Relaxed structures: Al0.75Ga0.25N/In0.125Ga0.875N on GaN(0001)

Each layer is strained to the substrate's lattice, and an alloy is one quasirandom cell.

A superlattice of the two layers (Al19Ga25In4N48), relaxed in r2SCAN:
96
Lattice="6.364 0 0 -3.182 5.5114 0 0 0 30.8016" pbc="T T T"
N 3.182 3.672 0.63
N 1.602 0.906 0.656
N 4.763 0.905 0.661
N 0 3.675 0.823
Al 0.002 1.812 1.24
Al 3.181 1.834 1.228
Al -1.607 4.595 1.26
Al 1.607 4.594 1.264
N 0.002 1.777 3.126
N 3.18 1.835 3.131
N -1.64 4.617 3.135
N 1.639 4.614 3.143
Al 1.591 0.915 3.726
Al 4.773 0.918 3.718
Ga -0.003 3.667 3.695
Al 3.185 3.668 3.724
N 1.593 0.915 5.623
N 4.771 0.956 5.605
N -0.035 3.653 5.641
N 3.218 3.65 5.604
Al 0.001 1.833 6.194
Al 3.182 1.837 6.191
Al -1.594 4.59 6.202
Ga 1.594 4.59 6.207
N 0 1.876 8.078
N 3.181 1.877 8.075
N -1.592 4.553 8.097
N 1.591 4.553 8.156
Ga 1.591 0.919 8.698
Ga 4.773 0.927 8.707
Al -0.007 3.671 8.703
Al 3.188 3.671 8.699
N 1.591 0.921 10.65
N -0.003 3.671 10.602
N 3.185 3.671 10.587
N 4.773 0.925 10.655
Al 0 1.843 11.204
Al 3.181 1.849 11.188
Al -1.597 4.586 11.176
Al 1.596 4.586 11.169
N 0 1.803 13.094
N 3.181 1.851 13.07
N -1.633 4.607 13.058
N 1.632 4.606 13.054
Al 1.61 0.914 13.639
Al 4.753 0.913 13.636
Ga 0 3.696 13.666
Al 3.181 3.671 13.664
N 1.692 0.872 15.51
N 4.671 0.872 15.508
N 3.181 3.667 15.57
N 0 3.783 15.603
Ga 3.182 1.829 16.244
Ga -1.607 4.613 16.224
Ga 1.606 4.613 16.224
In -0.001 1.812 16.268
N 3.182 1.836 18.247
N -1.688 4.66 18.178
N 1.687 4.661 18.178
N 0 1.739 18.373
Ga 1.6 0.91 18.942
Ga 4.763 0.91 18.942
Ga 3.182 3.687 18.881
In 0 3.718 18.959
N 1.597 0.907 20.913
N 4.767 0.907 20.913
N 3.182 3.677 20.866
N 0 3.675 21.077
Ga 3.182 1.844 21.534
Ga 0 1.814 21.58
Ga -1.613 4.593 21.585
Ga 1.613 4.593 21.585
N 3.182 1.85 23.49
N -1.609 4.592 23.532
N 1.61 4.592 23.532
N 0 1.829 23.551
Ga 1.612 0.916 24.147
Ga 4.752 0.916 24.146
Ga 0 3.691 24.141
Ga 3.182 3.666 24.182
N 1.695 0.875 26.081
N 4.669 0.875 26.08
N 3.182 3.664 26.146
N 0 3.785 26.098
In 0 1.827 26.805
Ga 3.182 1.831 26.805
Ga -1.597 4.609 26.765
Ga 1.598 4.609 26.765
N -1.686 4.656 28.72
N 1.687 4.657 28.72
N 3.183 1.837 28.798
N 0 1.737 28.915
Ga 3.182 3.686 29.435
Ga 1.603 0.907 29.484
Ga 4.762 0.907 29.486
In 0.001 3.716 29.501

A superlattice of the two layers (Al18Ga27In3N48), relaxed in r2SCAN:
96
Lattice="6.364 0 0 -3.182 5.5114 0 0 0 30.8016" pbc="T T T"
N 0.002 1.772 0.642
N 3.18 1.83 0.646
N -1.64 4.611 0.652
N 1.638 4.608 0.66
Al 1.592 0.91 1.235
Al 4.771 0.914 1.228
Ga -0.003 3.661 1.205
Al 3.185 3.661 1.232
N 1.593 0.91 3.136
N 4.771 0.952 3.119
N 3.218 3.646 3.116
N -0.036 3.648 3.155
Al 0 1.828 3.711
Al 3.181 1.833 3.709
Al -1.595 4.585 3.72
Ga 1.595 4.584 3.725
N -0.001 1.872 5.599
N 3.181 1.874 5.595
N -1.594 4.548 5.618
N 1.591 4.549 5.675
Ga 1.591 0.915 6.221
Ga 4.771 0.922 6.231
Al -0.007 3.668 6.226
Al 3.187 3.667 6.227
N -0.004 3.67 8.126
N 3.184 3.668 8.122
N 1.591 0.917 8.171
N 4.771 0.92 8.18
Al 0 1.838 8.719
Al 3.179 1.841 8.721
Al -1.594 4.587 8.709
Al 1.592 4.585 8.706
N 0.002 1.798 10.602
N 3.178 1.838 10.608
N -1.627 4.612 10.595
N 1.624 4.608 10.598
Al 1.594 0.92 11.188
Al 4.768 0.922 11.177
Ga -0.003 3.673 11.206
Al 3.183 3.668 11.184
N 1.597 0.923 13.084
N 4.766 0.964 13.065
N 3.217 3.647 13.07
N -0.035 3.656 13.158
Al 0 1.812 13.67
Al 3.181 1.837 13.681
Al -1.613 4.608 13.673
Ga 1.612 4.608 13.68
N 0 1.727 15.545
N -1.687 4.652 15.547
N 3.182 1.838 15.6
N 1.684 4.651 15.609
Ga 1.583 0.918 16.259
Ga 4.782 0.927 16.27
In -0.011 3.669 16.298
Ga 3.19 3.681 16.264
N 1.588 0.923 18.242
N 4.78 0.928 18.248
N 3.188 3.681 18.236
N 0.001 3.677 18.419
Ga 0.003 1.824 18.947
Ga 3.183 1.846 18.88
Ga -1.608 4.607 18.928
Ga 1.614 4.606 18.92
N 3.183 1.853 20.84
N 0.002 1.836 20.912
N -1.605 4.602 20.879
N 1.609 4.602 20.873
Ga 1.614 0.923 21.506
Ga 4.753 0.922 21.502
Ga 0.002 3.7 21.493
Ga 3.183 3.674 21.525
N 1.693 0.88 23.44
N 4.672 0.88 23.437
N 3.183 3.67 23.497
N 0.001 3.791 23.451
Ga -1.595 4.612 24.124
Ga 1.597 4.612 24.124
In 0 1.835 24.171
Ga 3.183 1.836 24.159
N -1.682 4.653 26.083
N 1.683 4.654 26.083
N 3.183 1.836 26.155
N 0 1.741 26.28
Ga 1.602 0.906 26.841
Ga 4.763 0.906 26.843
Ga 3.182 3.685 26.789
In 0.001 3.717 26.887
N 1.602 0.9 28.813
N 4.762 0.9 28.817
N 3.181 3.666 28.783
N 0 3.668 29.006
Ga 0.001 1.797 29.481
Ga 3.181 1.831 29.464
Ga -1.616 4.592 29.503
Ga 1.615 4.591 29.507
